Relaxed crystal structures

LuOF (P4/nmm), relaxed in PBE:
{"group": "P4/nmm", "origin": 2, "cell": {"a": 3.907, "c": 5.352}, "sites": [["Lu", "2c", 0.25, 0.25, 0.1888], ["F", "2c", 0.25, 0.25, 0.5871], ["O", "2a", 0.75, 0.25, 0]]}

TlOF (P4/nmm), relaxed in PBE:
{"group": "P4/nmm", "origin": 2, "cell": {"a": 4.086, "c": 5.354}, "sites": [["Tl", "2c", 0.25, 0.25, 0.189], ["F", "2c", 0.25, 0.25, 0.5853], ["O", "2a", 0.75, 0.25, 0]]}

HfNF (P4/nmm), relaxed in PBE:
{"group": "P4/nmm", "origin": 2, "cell": {"a": 3.97, "c": 5.246}, "sites": [["Hf", "2c", 0.25, 0.25, 0.1531], ["F", "2c", 0.25, 0.25, 0.529], ["N", "2a", 0.75, 0.25, 0]]}

YbBrF (P4/nmm), relaxed in PBE:
{"group": "P4/nmm", "origin": 2, "cell": {"a": 3.896, "c": 9.146}, "sites": [["Yb", "2c", 0.25, 0.25, 0.1553], ["Br", "2c", 0.25, 0.25, 0.6939], ["F", "2a", 0.75, 0.25, 0]]}

BiOF (P4/nmm), relaxed in PBE:
{"group": "P4/nmm", "origin": 2, "cell": {"a": 3.58, "c": 6.452}, "sites": [["Bi", "2c", 0.25, 0.25, 0.2711], ["O", "2c", 0.25, 0.25, 0.633], ["F", "2a", 0.75, 0.25, 0]]}
